Relaxed structures: Si0.5Ge0.5/Si0.65625Ge0.34375 on Si0.75Ge0.25(001)

Each layer is strained to the substrate's lattice, and an alloy is one quasirandom cell.

A superlattice of the two layers (Ge41Si55), relaxed in r2SCAN:
96
Lattice="7.7584 0 0 0 7.7584 0 0 0 33.2359" pbc="T T T"
Ge 3.881 0.002 0.711
Si 0.009 3.896 0.729
Si 3.869 3.875 0.684
Ge 7.754 7.736 0.76
Si 5.805 3.855 2.043
Si 5.803 0.024 2.124
Si 1.952 3.904 2.061
Si 1.954 7.733 2.121
Si 5.791 1.961 3.445
Ge 1.965 1.955 3.456
Si 1.971 5.802 3.453
Ge 5.787 5.798 3.453
Si 3.908 1.972 4.842
Ge 0.031 5.786 4.848
Si 3.851 5.787 4.849
Ge 7.724 1.972 4.85
Ge 3.88 0.001 6.205
Si 3.879 3.878 6.209
Ge 7.757 0 6.265
Si 0 3.88 6.263
Ge 1.954 3.848 7.623
Ge 5.804 3.909 7.623
Ge 1.957 0.032 7.686
Ge 5.801 7.727 7.687
Si 1.97 1.962 9.074
Ge 5.79 1.959 9.074
Ge 1.969 5.799 9.073
Si 5.788 5.798 9.073
Ge 0.031 1.976 10.463
Si 3.852 1.975 10.462
Si 3.907 5.784 10.461
Ge 7.726 5.784 10.463
Ge 3.878 0 11.816
Si 3.883 3.88 11.842
Ge 0.002 0.001 11.877
Si 7.756 3.88 11.895
Si 5.801 0.03 13.228
Si 1.954 3.909 13.206
Si 5.805 3.852 13.22
Si 1.958 7.73 13.235
Ge 1.972 1.946 14.58
Si 5.788 1.934 14.592
Si 1.969 5.814 14.588
Ge 5.791 5.827 14.588
Si 3.901 1.923 15.984
Ge 7.735 1.917 15.979
Ge 0.032 5.843 15.987
Si 3.852 5.838 15.98
Si 3.851 0 17.335
Si 0.031 0.005 17.396
Ge 3.902 3.884 17.356
Ge 7.737 3.877 17.409
Si 1.961 0.026 18.745
Ge 5.801 7.749 18.721
Ge 1.955 3.855 18.805
Si 5.804 3.891 18.784
Si 1.978 1.902 20.158
Ge 5.78 1.952 20.156
Ge 5.806 5.809 20.19
Ge 1.953 5.861 20.18
Ge 0.029 1.907 21.53
Si 3.851 1.933 21.568
Si 0.002 5.848 21.554
Si 3.876 5.825 21.598
Si 3.875 0.006 22.928
Ge 0.011 3.902 22.932
Si 3.867 3.872 22.928
Si 0.003 7.736 22.932
Si 5.82 0.02 24.256
Si 1.962 3.885 24.315
Si 5.796 3.859 24.289
Si 1.938 7.751 24.282
Si 1.918 1.931 25.627
Si 5.84 1.923 25.626
Si 1.945 5.827 25.655
Ge 5.812 5.835 25.655
Si 0.002 1.912 26.99
Ge 3.878 1.905 26.999
Si 0.028 5.844 27.018
Si 3.85 5.851 27.027
Si 0.033 0.007 28.378
Ge 3.897 3.902 28.394
Ge 7.742 3.871 28.371
Si 3.847 7.737 28.41
Ge 5.824 7.751 29.748
Si 1.935 0.019 29.78
Ge 1.936 3.858 29.812
Si 5.824 3.885 29.778
Si 1.961 1.91 31.173
Ge 5.797 1.962 31.171
Ge 1.929 5.848 31.207
Ge 5.829 5.794 31.195
Ge 0.03 1.954 32.572
Si 3.851 1.954 32.556
Si 3.884 5.802 32.575
Si 7.753 5.802 32.604
